Relaxed point defects in CHf5O8 (P-3m1)

Each is one defect in a periodic cell, named by the atoms that it adds and removes. Nearby atoms may have rearranged, and its site needn't be the most stable one. Unless it was free, the lattice is the bulk crystal's, which may come from another functional.

One interstitial H atom (C9HHf45O72, charge +1), loosely relaxed in r2SCAN:
127
Lattice="10.4852 0 0 5.2426 9.0805 0 0 0 14.7111" pbc="T T T"
C 3.507 0.005 0.032
C 10.47 0.007 0.032
C 5.243 3.012 0.04
C 8.736 3.01 0.038
C 10.496 6.058 0.036
C 13.969 6.06 0.042
H 1.752 3.029 1.037
Hf 3.628 1.946 1.375
Hf 10.358 1.945 1.372
Hf 6.992 2.053 1.357
Hf 5.218 5.033 1.375
Hf 8.762 5.034 1.378
Hf 12.241 5.196 1.376
Hf 6.993 8.099 1.383
Hf 10.457 8.054 1.357
Hf 14.012 8.052 1.358
O 5.294 0.971 2.105
O 8.684 0.976 2.109
O 1.749 1.054 2.112
O 3.451 4.005 2.113
O 6.992 4.032 2.122
O 10.525 4.01 2.115
O 5.245 7.068 2.12
O 8.739 7.067 2.115
O 12.227 7.129 2.104
O 5.231 5.041 3.548
O 3.563 1.976 3.587
O 6.986 2.012 3.616
O 10.422 1.975 3.583
O 8.745 5.046 3.553
O 12.236 5.126 3.581
O 6.994 8.08 3.559
O 10.484 8.071 3.625
O 13.977 8.068 3.615
Hf 1.746 1.017 4.335
Hf 3.489 4.032 4.335
Hf 10.491 4.031 4.33
Hf 5.249 1.003 4.404
Hf 8.732 1.005 4.402
Hf 6.99 4.037 4.353
Hf 5.245 7.06 4.358
Hf 8.734 7.06 4.366
Hf 12.231 7.069 4.404
O 12.231 3.03 5.003
O 5.246 3.07 5.142
O 8.736 3.066 5.134
O 3.532 6.035 5.146
O 6.986 6.048 5.104
O 10.452 6.029 5.143
O 5.271 9.056 5.143
O 8.703 9.059 5.149
O 6.995 -0.001 5.176
O 5.216 1.027 6.561
O 8.768 1.03 6.566
O 1.743 1.069 6.593
O 3.444 4.005 6.597
O 10.532 4.003 6.6
O 6.995 4.053 6.624
O 8.721 7.047 6.616
O 12.23 7.027 6.566
O 5.262 7.051 6.625
Hf 0.003 0.003 7.357
Hf 3.491 0.005 7.353
Hf 6.991 0 7.361
Hf 1.746 3.025 7.412
Hf 5.238 3.027 7.355
Hf 8.743 3.027 7.361
Hf 3.494 6.048 7.356
Hf 10.487 6.045 7.358
Hf 6.989 6.051 7.365
O 6.988 1.985 8.108
O 5.201 5.018 8.137
O 8.778 5.021 8.141
O 6.994 8.121 8.134
O 10.508 8.088 8.104
O 13.952 8.086 8.103
O 3.518 2 8.168
O 10.464 2.002 8.174
O 12.233 5.069 8.17
O 6.987 6.056 9.526
O 1.749 3.024 9.586
O 5.277 3.016 9.611
O 8.7 3.015 9.609
O 10.476 6.09 9.607
O 13.991 6.09 9.609
O 15.701 9.048 9.61
O 8.763 9.053 9.615
O 12.233 9.078 9.646
Hf 5.244 5.045 10.342
Hf 8.735 5.045 10.342
Hf 6.99 8.068 10.342
Hf 3.505 2.01 10.361
Hf 6.988 2.021 10.382
Hf 10.476 2.01 10.365
Hf 12.234 5.055 10.36
Hf 10.479 8.068 10.379
Hf 13.985 8.066 10.382
O 1.745 0.996 11.111
O 3.503 4.042 11.108
O 10.476 4.042 11.106
O 5.227 1.015 11.172
O 8.754 1.015 11.17
O 6.989 4.096 11.156
O 5.293 7.03 11.161
O 8.688 7.03 11.158
O 12.231 7.041 11.17
O 3.457 2.041 12.614
O 10.524 2.042 12.614
O 6.989 2.056 12.596
O 5.215 5.027 12.642
O 8.762 5.028 12.64
O 12.234 5 12.617
O 14.009 8.049 12.598
O 6.991 8.097 12.639
O 10.454 8.05 12.598
Hf 1.743 0.986 13.345
Hf 3.509 4.04 13.34
Hf 10.465 4.043 13.343
Hf 5.271 0.986 13.358
Hf 8.704 0.987 13.356
Hf 6.99 4.065 13.374
Hf 5.271 7.048 13.374
Hf 8.708 7.044 13.374
Hf 12.228 7.094 13.355
C 6.993 0.003 14.626
C 12.228 3.024 14.663
C 6.989 6.052 14.701

One interstitial H atom (C9HHf45O72, charge -1), loosely relaxed in r2SCAN:
127
Lattice="10.4852 0 0 5.2426 9.0805 0 0 0 14.7111" pbc="T T T"
C 8.739 3.032 0.009
C 3.496 6.053 0.126
Hf 7.048 2.053 1.331
Hf 10.438 2.055 1.327
Hf 8.741 4.992 1.327
Hf 5.226 5.064 1.344
Hf 12.257 5.06 1.339
Hf 13.987 8.048 1.344
Hf 3.496 1.886 1.42
Hf 7.109 8.142 1.428
Hf 10.371 8.135 1.424
H 3.497 0.001 2.141
O 8.737 1.016 2.118
O 1.61 1.082 2.107
O 5.383 1.089 2.109
O 3.505 3.951 2.12
O 6.996 4.032 2.117
O 10.477 4.033 2.12
O 8.734 6.912 2.108
O 5.319 7.108 2.118
O 12.164 7.115 2.12
O 5.242 5.054 3.549
O 12.241 5.051 3.542
O 13.986 8.067 3.549
O 3.495 1.953 3.595
O 7.049 8.106 3.6
O 10.429 8.105 3.598
O 7.027 2.04 3.658
O 10.455 2.038 3.653
O 8.738 5.011 3.654
Hf 3.496 4.034 4.313
Hf 5.248 7.066 4.321
Hf 12.232 7.065 4.316
Hf 1.738 1.017 4.369
Hf 5.255 1.018 4.365
Hf 8.739 1.002 4.361
Hf 6.984 4.042 4.362
Hf 10.495 4.042 4.36
Hf 8.738 7.051 4.371
O 1.794 3.044 5.101
O 5.198 3.044 5.101
O 3.498 6.055 5.09
O 6.959 6.088 5.106
O 10.521 6.088 5.103
O 5.256 9.038 5.104
O 12.224 9.036 5.101
O 3.497 0.002 5.208
O 8.742 3.029 5.19
O 8.74 0.958 6.549
O 6.947 4.064 6.549
O 10.534 4.064 6.55
O 1.695 1.043 6.586
O 5.298 1.042 6.583
O 3.496 4.068 6.63
O 8.74 7.002 6.588
O 12.261 7.049 6.628
O 5.219 7.05 6.63
Hf 3.5 0.004 7.339
Hf 8.74 3.029 7.302
Hf 6.995 0.004 7.367
Hf 10.482 0.004 7.367
Hf 5.247 3.03 7.367
Hf 12.234 3.031 7.367
Hf 3.496 6.055 7.363
Hf 6.992 6.05 7.367
Hf 10.488 6.052 7.366
O 3.499 1.994 8.085
O 7.054 2.056 8.104
O 10.423 2.058 8.109
O 8.741 4.971 8.109
O 7.016 8.088 8.087
O 10.467 8.087 8.084
O 5.273 5.028 8.166
O 12.205 5.031 8.167
O 13.98 8.106 8.166
O 3.497 6.056 9.544
O 0.049 0.031 9.564
O 3.5 0.003 9.601
O 6.942 0.034 9.571
O 1.752 2.971 9.568
O 5.247 2.97 9.571
O 7.042 6.083 9.563
O 10.437 6.087 9.569
O 8.736 3.026 9.729
Hf 5.234 5.054 10.341
Hf 12.245 5.053 10.342
Hf 13.984 8.062 10.341
Hf 3.497 2.007 10.376
Hf 6.995 2.022 10.391
Hf 10.484 2.022 10.386
Hf 8.74 5.042 10.385
Hf 7.003 8.08 10.364
Hf 10.476 8.08 10.374
O 8.743 0.924 11.119
O 3.498 4.043 11.068
O 6.919 4.085 11.118
O 10.558 4.078 11.11
O 5.244 7.063 11.066
O 12.239 7.063 11.067
O 1.759 1 11.164
O 5.232 1.003 11.175
O 8.734 7.078 11.164
O 7.041 2.05 12.548
O 10.448 2.049 12.552
O 3.489 2.068 12.579
O 8.745 4.999 12.552
O 5.18 5.083 12.604
O 12.293 5.081 12.6
O 10.525 8.041 12.58
O 13.982 8.001 12.603
O 6.954 8.051 12.585
Hf 8.737 0.96 13.347
Hf 6.945 4.059 13.345
Hf 10.527 4.058 13.34
Hf 1.738 1.01 13.368
Hf 5.247 1.011 13.375
Hf 3.493 3.99 13.371
Hf 5.281 7.087 13.368
Hf 8.733 7.052 13.367
Hf 12.195 7.084 13.37
C 3.499 0.002 14.565
C 6.999 0.016 14.659
C 10.48 0.018 14.666
C 5.259 3.026 14.661
C 12.218 3.033 14.677
C 6.999 6.042 14.666
C 10.484 6.042 14.676

One interstitial H atom (C9HHf45O72, atomic moments summing to 0.7 μB), loosely relaxed in r2SCAN:
127
Lattice="10.4852 0 0 5.2426 9.0805 0 0 0 14.7111" pbc="T T T"
C 3.51 0.009 0.043
C 10.472 0.009 0.031
C 5.239 3.014 0.032
C 8.737 3.012 0.027
C 6.987 6.046 0
C 10.5 6.065 0.039
C 13.968 6.06 0.038
H 1.755 3.04 1.039
Hf 6.998 2.061 1.339
Hf 10.462 8.064 1.347
Hf 14.014 8.066 1.338
Hf 3.633 1.955 1.372
Hf 10.359 1.953 1.364
Hf 5.231 5.046 1.361
Hf 8.76 5.048 1.369
Hf 12.241 5.205 1.366
Hf 6.997 8.109 1.371
O 5.306 0.976 2.115
O 8.667 0.969 2.104
O 1.753 1.061 2.125
O 3.458 4.008 2.13
O 6.983 4.015 2.124
O 10.528 4.009 2.125
O 5.224 7.06 2.118
O 8.75 7.067 2.127
O 12.235 7.133 2.125
O 3.569 1.975 3.59
O 6.991 2.015 3.635
O 10.412 1.973 3.582
O 5.241 5.047 3.557
O 8.738 5.046 3.553
O 12.235 5.126 3.584
O 6.989 8.077 3.552
O 10.484 8.076 3.631
O 13.983 8.075 3.629
Hf 1.745 1.016 4.326
Hf 3.49 4.032 4.324
Hf 10.49 4.03 4.319
Hf 5.244 7.061 4.349
Hf 5.252 1.004 4.4
Hf 8.729 1.003 4.398
Hf 6.99 4.038 4.351
Hf 8.734 7.059 4.358
Hf 12.233 7.069 4.394
O 12.23 3.027 4.997
O 5.242 3.073 5.146
O 8.741 3.072 5.142
O 3.531 6.032 5.145
O 10.45 6.029 5.141
O 6.99 6.054 5.11
O 5.281 9.059 5.147
O 8.697 9.058 5.149
O 12.235 9.076 5.181
O 5.213 1.026 6.562
O 8.767 1.028 6.564
O 1.746 1.072 6.6
O 3.44 4.004 6.6
O 10.538 4.005 6.604
O 6.992 4.053 6.625
O 8.722 7.049 6.622
O 12.23 7.024 6.567
O 5.26 7.052 6.626
Hf 0.004 0.003 7.357
Hf 3.49 0.005 7.355
Hf 1.747 3.026 7.416
Hf 5.235 3.029 7.355
Hf 8.744 3.028 7.358
Hf 3.493 6.046 7.356
Hf 10.488 6.045 7.358
Hf 6.988 6.051 7.365
Hf 12.233 9.079 7.365
O 6.987 1.985 8.102
O 5.201 5.018 8.132
O 8.776 5.021 8.137
O 6.992 8.117 8.135
O 10.509 8.088 8.101
O 13.952 8.085 8.097
O 3.521 2.002 8.17
O 10.461 2.001 8.173
O 12.235 5.07 8.174
O 6.984 6.05 9.525
O 1.746 3.022 9.582
O 5.281 3.019 9.613
O 8.698 3.014 9.606
O 10.473 6.089 9.604
O 13.997 6.092 9.612
O 15.698 9.048 9.607
O 8.762 9.052 9.609
O 12.236 9.079 9.644
Hf 8.736 5.045 10.349
Hf 3.503 2.01 10.367
Hf 6.989 2.023 10.385
Hf 10.477 2.011 10.37
Hf 5.245 5.045 10.356
Hf 12.232 5.054 10.37
Hf 6.991 8.068 10.35
Hf 10.476 8.065 10.383
Hf 13.987 8.066 10.388
O 1.743 0.993 11.103
O 3.498 4.036 11.098
O 10.474 4.039 11.1
O 8.686 7.03 11.146
O 5.226 1.012 11.162
O 8.755 1.017 11.171
O 6.995 4.09 11.161
O 5.299 7.037 11.163
O 12.226 7.041 11.161
O 3.457 2.039 12.608
O 6.98 2.047 12.586
O 10.535 2.049 12.612
O 5.204 5.026 12.616
O 8.776 5.04 12.634
O 12.234 5.002 12.611
O 14 8.046 12.58
O 7.009 8.106 12.644
O 10.45 8.052 12.587
Hf 1.735 0.976 13.365
Hf 5.266 0.979 13.358
Hf 8.703 0.977 13.362
Hf 3.513 4.03 13.353
Hf 10.456 4.027 13.363
Hf 6.99 4.051 13.386
Hf 5.267 7.035 13.385
Hf 8.704 7.028 13.385
Hf 12.226 7.081 13.362
C 12.231 9.075 14.622
C 12.23 3.025 14.665
